Relaxed structures from a DFT study of the I2 stacking fault on (0001) in a random wurtzite Ga0.5In0.5N alloy

They can include metastable forms and reference structures, such as a clean host or a free molecule. Learned potentials proposed many of the starting structures, and made any amorphous part.

The alloy (36 Ga, 36 In and 72 N atoms), relaxed in r2SCAN:
144
Lattice="10.0887 -5.8247 0 0 11.6494 0 0 1.9416 16.3666" pbc="T T T"
In 1.72 0.982 0.29
Ga 5.079 0.961 0.321
Ga 8.359 0.995 0.346
Ga 10.046 3.837 0.32
In 3.468 3.885 0.308
In 6.755 3.871 0.314
Ga 5.02 6.764 0.341
In 8.424 6.757 0.328
In 3.362 9.699 0.338
In 10.038 -1.961 0.365
Ga 6.637 -1.89 0.382
Ga 1.622 6.813 0.389
N 6.543 -1.891 2.338
N 4.913 0.955 2.304
N 8.433 1.076 2.304
N 9.946 3.863 2.321
N 5.033 6.596 2.284
N 1.542 6.85 2.34
N 1.712 1.152 2.443
N 10.072 -2.137 2.506
N 3.56 3.785 2.463
N 6.735 4.043 2.463
N 8.566 6.706 2.474
N 3.436 9.791 2.473
In 8.356 -0.957 2.993
Ga 5.008 -0.879 3.028
Ga 10.04 1.985 2.952
In 1.746 4.801 3.035
In 3.388 7.736 3.029
In 6.719 7.706 3.027
In 1.621 10.739 3.039
Ga 0.032 1.855 3.144
Ga 3.38 1.943 3.102
In 6.642 1.994 3.076
Ga 5.076 4.84 3.113
Ga 8.387 4.855 3.088
N 0.023 7.792 4.916
N 5.077 -0.754 4.99
N 10.086 -4.105 5.117
N 8.394 -0.991 5.117
N 3.351 1.96 5.107
N 5.024 4.87 5.103
N 8.246 4.891 5.069
N 6.535 2.071 5.229
N 1.871 4.749 5.173
N 6.717 7.609 5.18
N 3.576 7.718 5.163
N 1.697 10.825 5.162
In 8.356 1.03 5.743
In 0.048 3.789 5.72
Ga 6.636 3.963 5.747
In 6.653 -1.985 5.806
Ga 1.731 0.995 5.794
Ga 4.96 1.025 5.789
Ga 3.468 3.839 5.783
In 10.048 3.945 5.764
Ga 5.096 6.717 5.838
Ga 8.37 6.746 5.759
In 1.743 6.793 5.769
In 3.423 9.762 5.782
N 6.615 3.993 7.696
N 8.302 6.886 7.726
N 1.836 0.931 7.782
N 4.899 0.861 7.776
N 3.545 3.8 7.778
N 0.043 3.891 7.827
N 5.054 6.774 7.844
N 8.376 0.984 7.867
N 1.828 6.875 7.904
N 3.375 9.688 7.936
N 0.118 9.809 7.898
N 6.538 -2.043 7.961
Ga 4.969 -0.987 8.499
In 0.044 1.896 8.509
Ga 3.393 1.949 8.468
In 6.602 1.995 8.465
In 1.792 4.831 8.543
Ga 5.072 4.884 8.466
In 8.361 4.889 8.522
Ga 6.7 7.714 8.496
Ga 3.443 7.786 8.466
Ga 1.766 10.702 8.452
In 8.362 -1.042 8.551
In 0.021 7.779 8.605
N 5.039 -0.929 10.435
N 3.395 7.74 10.407
N 1.671 10.71 10.393
N 3.373 2.177 10.485
N 5.199 4.851 10.46
N 6.942 7.636 10.504
N 6.665 2.094 10.625
N 8.502 -1.101 10.699
N 0.078 2.067 10.66
N 1.592 4.824 10.706
N 8.318 4.764 10.673
N 9.878 1.817 10.754
In 5.151 8.701 11.142
In 6.765 0.038 11.211
In 3.341 0.121 11.198
Ga 5.052 3.03 11.19
In 1.644 8.71 11.164
Ga 8.489 -2.97 11.271
Ga 10.052 -0.086 11.315
Ga 8.306 2.91 11.301
Ga 1.704 2.964 11.292
In 3.429 5.788 11.253
Ga 6.767 5.79 11.254
In 10.072 5.845 11.261
N 5.042 3.103 13.173
N 8.528 -3.027 13.259
N 10.069 -0.17 13.27
N 6.657 -0.035 13.322
N 1.747 2.916 13.309
N 8.237 2.986 13.257
N 6.767 5.837 13.285
N 5.057 8.575 13.28
N 1.632 8.717 13.286
N 3.202 0.09 13.363
N 3.523 5.753 13.412
N 0.007 11.779 13.385
Ga 0.042 3.797 13.881
Ga 3.416 3.874 13.935
Ga 6.673 3.938 13.934
Ga 5.125 6.755 13.95
Ga 8.434 6.779 13.942
In 6.766 -2.023 14.025
Ga 1.614 1.028 14.005
In 8.381 0.975 14.019
In 5 1.102 13.967
In 10.015 3.923 14.028
In 1.702 6.721 14
In 3.368 9.681 14.016
N 0.002 3.884 15.819
N 3.527 3.803 15.893
N 8.517 6.707 15.899
N 5.122 6.941 15.89
N 6.715 3.772 15.956
N 1.546 12.529 15.981
N 5.112 1.056 16.1
N 1.676 6.908 16.149
N 6.596 -1.854 16.188
N 8.257 1.042 16.185
N 10.046 3.856 16.177
N 3.33 9.562 16.175

The alloy (36 Ga, 36 In and 72 N atoms), relaxed in r2SCAN:
144
Lattice="10.0887 -5.8247 0 0 11.6494 0 1.6815 -0.9708 16.3681" pbc="T T T"
In 1.718 0.983 0.289
Ga 5.079 0.958 0.319
Ga 8.369 0.99 0.344
Ga 10.056 3.842 0.317
In 3.458 3.881 0.316
In 6.76 3.876 0.312
Ga 5.016 6.76 0.344
In 8.433 6.764 0.327
In 3.363 9.703 0.329
In 10.039 -1.961 0.368
Ga 6.643 -1.895 0.38
Ga 1.621 6.813 0.389
N 6.545 -1.889 2.337
N 4.911 0.956 2.301
N 8.44 1.075 2.304
N 9.951 3.866 2.316
N 5.029 6.597 2.29
N 1.543 6.847 2.339
N 1.709 1.151 2.442
N 8.565 -4.944 2.475
N 10.07 -2.139 2.506
N 3.437 -1.854 2.459
N 3.554 3.786 2.471
N 6.736 4.047 2.463
Ga 10.047 1.991 2.948
In 8.357 -0.958 2.994
In 1.627 -0.913 3.037
Ga 5.004 -0.877 3.026
In 1.739 4.801 3.046
In 3.383 7.746 3.028
In 6.718 7.708 3.024
Ga 10.118 -3.97 3.149
Ga 3.379 1.94 3.099
In 6.642 1.995 3.066
Ga 5.074 4.837 3.116
Ga 8.391 4.853 3.089
N 10.128 1.984 4.91
N 5.066 -0.745 4.986
N 10.078 -4.108 5.122
N 8.394 -0.983 5.117
N 3.35 1.952 5.1
N 5.017 4.863 5.11
N 8.253 4.885 5.075
N 1.71 -0.829 5.154
N 6.536 2.077 5.22
N 1.851 4.742 5.188
N 6.709 7.619 5.178
N 3.564 7.742 5.162
In 10.115 -2.045 5.745
In 8.37 1.049 5.714
In 6.642 -1.965 5.796
In 3.428 -1.87 5.827
Ga 1.731 0.986 5.782
Ga 4.968 1.033 5.79
Ga 3.45 3.821 5.778
Ga 6.641 3.961 5.756
In 10.068 3.954 5.779
Ga 5.078 6.722 5.815
Ga 8.355 6.741 5.759
In 1.746 6.793 5.77
N 6.627 3.993 7.718
N 8.259 6.873 7.725
N 1.831 0.916 7.755
N 4.926 0.886 7.782
N 8.432 1.033 7.823
N 3.503 3.76 7.769
N 5.018 6.773 7.799
N 6.516 -1.992 7.949
N 10.067 -1.971 7.867
N 10.266 4.006 7.916
N 1.846 6.855 7.907
N 3.399 -1.925 7.998
Ga 5.024 4.867 8.398
Ga 6.633 7.744 8.427
In 10.115 -3.993 8.492
In 8.325 -0.968 8.543
Ga 1.796 -0.91 8.531
Ga 3.375 1.898 8.466
In 6.655 1.986 8.482
In 1.748 4.799 8.527
In 8.407 4.876 8.531
Ga 3.444 7.799 8.471
Ga 4.989 -0.925 8.567
In 10.158 1.975 8.612
N 5.028 4.815 10.346
N 6.725 7.748 10.38
N 3.379 7.786 10.409
N 1.763 -0.811 10.517
N 5.072 -0.715 10.549
N 3.254 1.913 10.479
N 10.184 -4.037 10.647
N 6.88 1.956 10.642
N 8.353 -0.839 10.691
N 10.025 1.856 10.749
N 1.471 4.719 10.697
N 8.61 4.73 10.691
In 8.443 -2.922 11.189
In 5.056 -2.801 11.185
Ga 3.378 0.078 11.223
Ga 1.649 2.818 11.236
In 5.039 2.869 11.233
In 3.296 5.794 11.16
In 6.765 5.762 11.177
In 1.698 8.81 11.226
Ga 10.192 -5.883 11.277
Ga 10.004 -0.013 11.32
Ga 6.752 0.114 11.267
Ga 8.467 2.868 11.357
N 6.737 0.177 13.233
N 1.678 2.734 13.203
N 8.346 -2.977 13.305
N 3.426 0.024 13.258
N 9.931 0.06 13.278
N 6.712 5.653 13.307
N 10.234 5.713 13.26
N 3.305 5.805 13.281
N 4.897 -2.824 13.353
N 5.179 2.839 13.398
N 8.46 2.915 13.36
N 1.702 8.89 13.359
Ga 1.736 0.893 13.867
Ga 5.095 0.96 13.932
In 10.075 -1.962 13.998
Ga 3.309 -1.869 13.98
In 6.7 -1.832 13.974
Ga 8.369 1.011 13.974
In 3.368 3.813 14
Ga 6.79 3.828 13.963
Ga 10.132 3.872 13.955
In 8.447 6.689 14.02
In 5.032 6.772 14.027
In 1.61 6.856 14.017
N 1.691 0.981 15.807
N 5.205 0.89 15.893
N 10.209 3.8 15.908
N 6.794 4.021 15.902
N 8.404 0.856 15.982
N 3.234 9.624 15.961
N 6.801 -1.862 16.104
N 3.353 3.997 16.147
N 8.278 -4.775 16.186
N 9.943 -1.877 16.17
N 11.732 0.95 16.171
N 5.009 6.651 16.182

The alloy (36 Ga, 36 In and 72 N atoms), relaxed in r2SCAN:
144
Lattice="10.0887 -5.8247 0 0 11.6494 0 -1.6815 -0.9708 16.3572" pbc="T T T"
In 8.42 -4.885 0.335
In 3.367 -1.948 0.324
In 1.714 0.985 0.29
Ga 5.085 0.958 0.323
Ga 10.041 3.844 0.326
In 3.466 3.878 0.319
In 6.755 3.873 0.319
Ga 5.018 6.762 0.342
In 10.028 -1.963 0.375
Ga 6.643 -1.887 0.385
Ga 8.359 0.994 0.35
Ga 1.617 6.806 0.399
N 6.547 -1.889 2.339
N 4.917 0.954 2.306
N 8.434 1.073 2.309
N 5.036 6.594 2.287
N -0.143 9.693 2.327
N 1.71 1.156 2.442
N 1.542 6.846 2.357
N 8.565 -4.941 2.481
N 3.437 -1.853 2.457
N -0.023 3.688 2.514
N 3.561 3.785 2.476
N 6.738 4.043 2.467
In 6.716 -3.94 3.029
In 8.353 -0.956 3.009
In 1.629 -0.907 3.037
Ga 5.005 -0.882 3.027
In 1.742 4.791 3.049
In 3.396 7.748 3.021
Ga -0.051 7.816 2.956
Ga 3.381 1.939 3.102
In 6.644 1.995 3.078
Ga 5.081 4.839 3.119
Ga 8.388 4.856 3.094
Ga 0.032 1.857 3.152
N 0.02 7.811 4.923
N 5.067 -0.762 4.984
N 8.384 -0.992 5.133
N -0.004 1.722 5.124
N 3.355 1.951 5.104
N 5.033 4.864 5.113
N 8.249 4.893 5.076
N 6.705 -4.038 5.178
N 1.712 -0.813 5.159
N 6.542 2.071 5.229
N 1.864 4.73 5.198
N 3.592 7.741 5.158
In 1.758 6.8 5.716
Ga 8.358 -4.896 5.751
In 6.634 -1.986 5.81
In 3.419 -1.874 5.827
Ga 1.732 1 5.804
Ga 4.97 1.015 5.774
In 8.36 1.032 5.751
In 0.026 3.782 5.752
Ga 3.483 3.819 5.779
Ga 6.649 3.955 5.766
Ga 5.089 6.711 5.844
In -0.025 9.798 5.77
N 8.269 -4.738 7.7
N 4.925 0.842 7.741
N 6.657 3.969 7.728
N 1.831 0.959 7.797
N 3.578 3.761 7.771
N 1.865 6.879 7.838
N 8.409 0.989 7.875
N -0.008 3.886 7.876
N 5.036 6.746 7.854
N 0.155 9.875 7.908
N 6.484 -2.045 7.964
N 3.358 -1.929 7.997
In 1.809 4.825 8.424
Ga 6.66 -3.942 8.483
Ga 4.959 -0.956 8.547
Ga 1.771 -0.882 8.543
In 0.004 1.873 8.528
Ga 3.436 1.906 8.458
In 6.614 1.954 8.485
Ga 5.093 4.841 8.478
In 8.393 4.936 8.52
In 0.087 7.818 8.511
Ga 3.437 7.796 8.474
In 8.289 -1.033 8.571
N 3.386 7.777 10.418
N 6.826 -4.023 10.474
N 4.999 -0.81 10.512
N 1.708 -0.728 10.54
N 3.524 1.938 10.453
N 5.254 4.741 10.485
N 1.696 4.808 10.55
N 6.628 1.867 10.648
N -0.004 7.772 10.617
N 8.168 -1.111 10.732
N -0.107 1.883 10.687
N 8.476 4.996 10.663
In 5.124 -2.871 11.12
Ga 3.401 0.113 11.177
Ga 5.082 2.891 11.239
In -0.084 5.745 11.233
In 3.47 5.786 11.18
Ga 6.793 5.798 11.224
In 1.712 8.851 11.236
Ga 8.345 -3.021 11.251
Ga 0.024 0.038 11.309
Ga 6.614 0.01 11.267
In 1.736 2.824 11.265
In 8.359 2.956 11.281
N 8.371 -3.098 13.215
N 5 -2.94 13.243
N 6.551 0.083 13.228
N 3.381 0.187 13.161
N 6.836 5.735 13.22
N 0.067 -0.001 13.316
N 5.081 2.937 13.274
N 3.376 5.669 13.31
N -0.078 5.779 13.349
N 1.837 2.821 13.423
N 8.401 3.059 13.403
N 1.542 8.826 13.399
Ga 8.443 -4.942 13.863
Ga 1.745 0.944 13.936
Ga 4.997 1.036 13.924
Ga 6.741 3.89 13.934
In 6.708 -1.93 13.987
In 3.352 -1.815 13.954
In 8.317 1.023 14.034
In 0.005 3.774 14.006
Ga 3.435 3.841 13.952
In 5.085 6.738 14.014
In 1.669 6.756 14.024
Ga -0.065 9.762 14.009
N 8.404 -4.849 15.803
N 1.849 0.881 15.892
N 5.038 0.863 15.947
N 6.829 3.806 15.893
N 3.435 4.023 15.892
N -0.139 9.618 15.982
N 3.442 -1.858 16.086
N 6.576 -1.868 16.158
N 8.359 0.948 16.183
N -0.011 3.983 16.156
N 1.644 6.645 16.184
N 4.913 6.889 16.177

The alloy (36 Ga, 36 In and 72 N atoms), relaxed in r2SCAN:
144
Lattice="10.0887 -5.8247 0 0 11.6494 0 1.6815 0.9708 16.3621" pbc="T T T"
Ga 5.079 0.949 0.32
In 1.721 0.983 0.274
In 3.485 3.88 0.33
In 6.775 3.889 0.296
Ga 10.058 3.854 0.323
Ga 5.013 6.76 0.327
In 8.418 6.78 0.339
In 3.353 9.695 0.323
Ga 6.627 -1.891 0.385
In 10.038 -1.946 0.355
Ga 8.368 0.993 0.355
Ga 1.624 6.811 0.418
N 6.541 -1.89 2.34
N 4.909 0.945 2.301
N 8.444 1.073 2.312
N 9.951 3.872 2.322
N 5.029 6.593 2.276
N 1.711 1.149 2.43
N 6.737 4.05 2.449
N 1.548 6.849 2.367
N 10.073 -2.133 2.498
N 3.564 3.782 2.479
N 8.558 6.713 2.481
N 3.434 9.79 2.456
In 8.356 -0.96 2.996
Ga 5.002 -0.885 3.03
In 6.641 1.996 3.049
Ga 10.045 1.993 2.959
In 1.746 4.795 3.048
In 3.395 7.744 3.038
In 6.709 7.709 3.03
In 1.629 10.74 3.043
Ga 10.121 -3.966 3.133
Ga 3.38 1.933 3.098
Ga 5.08 4.839 3.117
Ga 8.387 4.859 3.085
N 10.116 1.984 4.926
N 5.068 -0.763 4.991
N 10.082 -4.107 5.1
N 8.396 -0.984 5.119
N 3.347 1.944 5.098
N 5.021 4.865 5.112
N 8.239 4.891 5.064
N 6.531 2.07 5.197
N 1.865 4.739 5.195
N 6.705 7.619 5.184
N 3.58 7.733 5.176
N 1.704 10.82 5.162
In 10.122 -2.049 5.732
In 8.35 1.044 5.729
Ga 6.637 3.947 5.745
Ga 8.364 6.751 5.742
In 6.655 -1.97 5.813
Ga 1.719 0.991 5.786
Ga 4.97 1.023 5.773
Ga 3.467 3.811 5.78
In 10.046 3.966 5.77
Ga 5.091 6.713 5.847
In 1.749 6.795 5.758
In 3.421 9.772 5.83
N 4.927 0.855 7.746
N 6.62 3.954 7.695
N 8.287 6.904 7.693
N 10.106 -1.957 7.844
N 1.801 0.929 7.762
N 8.393 1.031 7.846
N 3.542 3.729 7.777
N 10.195 4.042 7.908
N 5.05 6.756 7.86
N 1.854 6.874 7.9
N 6.556 -2 7.974
N 3.373 9.717 8.005
Ga 5.06 4.818 8.442
In 10.1 -3.951 8.543
Ga 4.995 -0.948 8.527
Ga 3.387 1.846 8.457
In 6.609 1.971 8.526
In 10.143 2.002 8.545
In 1.799 4.804 8.473
In 8.324 4.927 8.517
Ga 6.699 7.744 8.459
Ga 3.453 7.794 8.493
Ga 1.739 10.745 8.502
In 8.39 -0.968 8.569
N 5.16 4.692 10.414
N 6.923 7.717 10.423
N 3.418 7.77 10.444
N 5.1 -0.79 10.471
N 3.343 1.754 10.451
N 1.616 10.843 10.465
N 1.621 4.718 10.609
N 10.085 -3.901 10.713
N 8.579 -0.864 10.725
N 6.692 1.946 10.71
N 9.959 1.935 10.656
N 8.226 4.933 10.659
In 5.157 6.717 11.124
In 6.774 -1.925 11.172
Ga 1.671 0.984 11.226
Ga 5.007 0.996 11.225
In 3.41 3.751 11.22
In 1.675 6.763 11.217
In 3.363 9.799 11.156
Ga 10.115 -1.978 11.281
Ga 8.378 1.022 11.285
Ga 6.716 3.848 11.284
In 10.019 3.962 11.278
Ga 8.433 6.788 11.267
N 10.229 -2.019 13.24
N 1.654 0.947 13.23
N 4.871 1.038 13.216
N 8.395 1.159 13.231
N 8.439 6.662 13.245
N 6.734 -1.932 13.304
N 6.699 3.866 13.293
N 5.211 6.68 13.267
N 1.734 6.815 13.346
N 3.351 9.862 13.309
N 3.404 3.701 13.379
N 9.936 3.968 13.424
Ga 3.286 0.057 13.926
In 6.673 0.096 13.933
Ga 1.714 2.834 13.887
Ga 5.08 2.872 13.929
Ga 6.805 5.769 13.902
Ga 10.106 5.836 13.929
In 8.446 -2.969 14.004
In 10.044 0.005 13.991
Ga 8.349 2.959 13.985
In 3.435 5.746 14.02
In 5.02 8.687 14.007
In 1.638 8.812 14.058
N 1.678 2.921 15.822
N 5.219 2.836 15.887
N 10.224 5.772 15.888
N 6.802 5.963 15.854
N 3.232 11.566 15.92
N 8.4 2.802 15.992
N 6.786 0.075 16.075
N 8.27 -2.822 16.174
N 9.923 0.067 16.168
N 11.739 2.897 16.204
N 3.378 5.937 16.171
N 4.998 8.584 16.168

The alloy (36 Ga, 36 In and 72 N atoms), relaxed in r2SCAN:
144
Lattice="10.0887 -5.8247 0 0 11.6494 0 -1.6815 0.9708 16.3633" pbc="T T T"
In 10.032 -1.951 0.349
In 1.725 0.979 0.306
Ga 5.081 0.957 0.302
In 3.458 3.885 0.326
In 6.775 3.874 0.306
In 8.428 6.754 0.316
Ga -0.019 9.661 0.314
In 3.361 9.704 0.33
Ga 6.633 -1.889 0.384
Ga 8.378 0.989 0.351
Ga 1.622 6.81 0.393
Ga 5.014 6.76 0.361
N 6.542 -1.885 2.337
N 4.911 0.95 2.29
N 8.448 1.074 2.307
N 5.027 6.596 2.301
N 1.544 6.846 2.347
N -0.134 9.689 2.316
N 3.435 -1.855 2.462
N 1.712 1.145 2.452
N -0.017 3.689 2.493
N 3.556 3.783 2.476
N 6.738 4.044 2.456
N 8.561 6.703 2.465
In 8.358 -0.959 2.993
Ga 5.004 -0.88 3.03
In 1.741 4.798 3.047
In 3.386 7.745 3.039
In 6.718 7.709 3.022
Ga -0.041 7.815 2.958
In 1.626 -0.915 3.052
Ga 0.028 1.855 3.132
Ga 3.382 1.936 3.099
In 6.643 1.991 3.054
Ga 5.077 4.836 3.118
Ga 8.39 4.854 3.083
N 0.033 7.81 4.924
N 5.069 -0.759 4.991
N 8.396 -0.984 5.115
N -0.011 1.716 5.1
N 3.351 1.946 5.099
N 5.02 4.862 5.111
N 8.243 4.89 5.064
N 1.703 -0.831 5.173
N 6.535 2.069 5.204
N 1.865 4.741 5.19
N 6.706 7.619 5.175
N 3.575 7.735 5.177
In 8.358 1.043 5.727
In 0.034 3.776 5.723
Ga 6.638 3.951 5.744
Ga 8.359 6.75 5.743
In 6.654 -1.973 5.809
In 3.425 -1.877 5.833
Ga 1.721 0.994 5.784
Ga 4.97 1.024 5.779
Ga 3.465 3.812 5.781
Ga 5.09 6.713 5.837
In 1.748 6.793 5.766
In -0.044 9.789 5.782
N 8.274 -4.745 7.695
N 6.618 3.966 7.695
N 1.805 0.939 7.76
N 4.927 0.861 7.756
N 8.408 1.027 7.843
N 3.537 3.734 7.775
N 0.017 3.866 7.832
N 5.046 6.757 7.844
N 1.851 6.866 7.906
N 0.107 9.868 7.924
N 6.552 -2.004 7.97
N 3.379 -1.931 8.01
Ga 5.05 4.828 8.439
Ga 1.747 -0.893 8.495
Ga 5.004 -0.945 8.534
In 0.003 1.874 8.528
Ga 3.387 1.859 8.468
In 6.625 1.978 8.504
In 1.792 4.794 8.484
In 8.32 4.933 8.529
Ga 6.681 7.741 8.467
Ga 3.456 7.786 8.485
In 8.387 -0.978 8.556
In 0.06 7.824 8.564
N 6.883 -3.938 10.435
N 5.136 4.709 10.405
N 3.421 7.757 10.427
N 1.642 -0.779 10.454
N 5.12 -0.777 10.485
N 3.348 1.777 10.473
N 1.598 4.693 10.621
N 8.577 -0.885 10.702
N -0.034 1.92 10.69
N 6.735 1.966 10.678
N 8.227 4.941 10.679
N -0.111 7.758 10.688
In 3.374 -1.862 11.121
In 6.781 -1.932 11.2
Ga 1.643 1.012 11.219
Ga 5.055 1.035 11.194
In 1.697 6.741 11.216
In 5.132 6.713 11.18
In -0.039 9.81 11.249
Ga 8.404 -4.846 11.275
Ga 8.389 0.991 11.274
Ga 0.002 3.821 11.292
In 3.402 3.774 11.262
Ga 6.689 3.863 11.258
N 1.531 1.049 13.219
N 8.422 0.997 13.217
N 5.024 1.156 13.155
N 6.567 3.947 13.239
N 6.845 -2.028 13.347
N 3.389 -1.921 13.262
N 0.023 3.717 13.274
N 5.083 6.627 13.348
N 1.855 6.691 13.343
N 8.362 6.781 13.263
N 3.356 3.855 13.434
N 0.005 9.881 13.385
Ga 8.451 -2.985 13.9
Ga -0.069 0.079 13.95
In 3.323 0.101 13.922
Ga 1.689 2.885 13.932
Ga 6.754 5.786 13.917
In 6.676 0.026 13.977
Ga 5.017 2.946 13.97
In 8.346 2.981 13.997
In 0.028 5.757 13.965
Ga 3.434 5.764 13.977
In 1.682 8.707 14.034
In 5.06 8.665 14.037
N 8.425 -2.911 15.833
N 1.836 2.84 15.892
N 6.869 5.726 15.875
N 3.437 5.963 15.914
N -0.124 11.575 15.94
N 5.061 2.792 15.975
N 3.433 0.077 16.065
N -0.006 5.94 16.125
N 4.908 -2.828 16.202
N 6.563 0.071 16.155
N 8.375 2.887 16.158
N 1.647 8.592 16.191

The alloy (36 Ga, 36 In and 72 N atoms), relaxed in r2SCAN:
144
Lattice="10.0887 -5.8247 0 0 11.6494 0 0 -1.9416 16.3659" pbc="T T T"
In 8.441 -4.875 0.31
In 1.725 1 0.285
Ga 5.069 0.966 0.306
Ga 8.36 0.998 0.344
Ga 10.045 3.838 0.329
In 3.468 3.912 0.32
In 6.758 3.888 0.318
Ga 5.029 6.763 0.328
In 3.356 -1.957 0.357
Ga 6.637 -1.89 0.387
In 10.045 -1.923 0.368
Ga 1.621 6.817 0.386
N 6.545 -1.893 2.34
N 4.903 0.95 2.293
N 8.44 1.073 2.303
N 9.944 3.863 2.325
N 5.036 6.593 2.277
N 1.544 6.846 2.341
N 1.711 1.152 2.438
N 8.565 -4.94 2.461
N 10.076 -2.128 2.506
N 3.433 -1.864 2.483
N 3.558 3.791 2.472
N 6.732 4.049 2.464
In 6.719 -3.944 3.027
In 8.356 -0.957 2.998
In 1.621 -0.91 3.039
Ga 5.005 -0.882 3.027
In 6.638 1.992 3.05
Ga 10.044 1.987 2.953
In 3.392 7.733 3.036
Ga 0.031 1.86 3.133
Ga 3.379 1.941 3.097
In 1.746 4.802 3.058
Ga 5.076 4.841 3.122
Ga 8.387 4.859 3.084
N 0.03 7.804 4.917
N 5.071 -0.761 4.986
N 10.08 -4.106 5.101
N 8.396 -0.987 5.121
N 3.349 1.947 5.099
N 5.02 4.864 5.116
N 8.243 4.893 5.064
N 6.707 -4.032 5.182
N 1.699 -0.83 5.161
N 6.531 2.069 5.198
N 1.867 4.741 5.201
N 3.578 7.727 5.174
Ga 8.364 -4.899 5.747
In 8.353 1.045 5.721
In 0.035 3.776 5.732
Ga 6.641 3.947 5.741
In 6.651 -1.972 5.812
In 3.422 -1.879 5.814
Ga 1.721 0.99 5.783
Ga 4.97 1.02 5.773
Ga 3.467 3.811 5.789
In 10.045 3.958 5.771
Ga 5.091 6.714 5.847
In 1.746 6.798 5.766
N 8.289 -4.744 7.702
N 4.927 0.844 7.746
N 6.629 3.953 7.692
N 1.808 0.925 7.76
N 8.395 1.029 7.833
N 3.544 3.729 7.79
N 0.023 3.869 7.845
N 5.049 6.761 7.86
N 1.842 6.877 7.904
N 0.105 9.85 7.908
N 6.547 -2.002 7.974
N 3.371 -1.938 7.988
Ga 5.072 4.825 8.434
Ga 6.698 -3.901 8.467
Ga 4.981 -0.958 8.537
In 8.383 -0.971 8.547
Ga 1.741 -0.916 8.488
Ga 3.396 1.836 8.463
In 0.023 1.874 8.538
In 6.611 1.963 8.51
In 1.798 4.813 8.483
In 8.332 4.925 8.521
Ga 3.443 7.796 8.488
In 0.041 7.815 8.573
N 6.925 -3.92 10.44
N 1.617 -0.817 10.44
N 5.192 4.71 10.401
N 3.397 7.769 10.433
N 5.066 -0.814 10.489
N 3.373 1.741 10.467
N 1.626 4.739 10.626
N 8.566 -0.87 10.689
N 0.029 1.932 10.707
N 6.693 1.927 10.685
N 9.921 1.911 10.692
N 8.25 4.935 10.668
In 5.143 6.733 11.118
In 3.327 -1.873 11.191
In 6.768 -1.905 11.184
Ga 1.696 0.963 11.212
In 3.435 3.761 11.169
Ga 8.456 -4.845 11.251
Ga 5.042 0.972 11.252
Ga 8.337 0.982 11.316
Ga 6.736 3.826 11.253
Ga 0.013 3.865 11.26
In 10.041 3.948 11.28
In 1.665 6.782 11.254
N 8.541 -4.914 13.214
N 1.718 0.812 13.205
N 6.755 3.734 13.237
N 0.034 3.9 13.207
N 6.701 -1.771 13.317
N 5.012 0.948 13.269
N 8.242 1.038 13.291
N 3.54 3.77 13.3
N 5.083 6.805 13.256
N 3.178 -1.874 13.364
N 10.049 3.875 13.429
N 1.689 6.954 13.392
Ga 0.049 -0.034 13.886
Ga 3.375 -0.006 13.915
Ga 5.125 2.849 13.911
Ga 8.405 2.885 13.936
In 8.387 -2.901 13.996
In 4.988 -2.843 13.98
Ga 6.665 0.053 13.97
In 10.021 0.058 14.002
In 1.725 2.841 13.952
In 3.374 5.779 14.023
In 6.781 5.756 13.988
Ga 1.597 8.788 14.031
N 0.017 0.05 15.82
N 3.523 -0.037 15.88
N 8.524 2.829 15.895
N 5.125 3.056 15.86
N 6.715 -0.096 15.984
N 1.547 8.654 16.005
N 5.103 -2.839 16.112
N 1.683 3.041 16.11
N 8.249 -2.839 16.169
N 10.046 -0.022 16.164
N 3.333 5.677 16.181
N 6.604 5.916 16.162
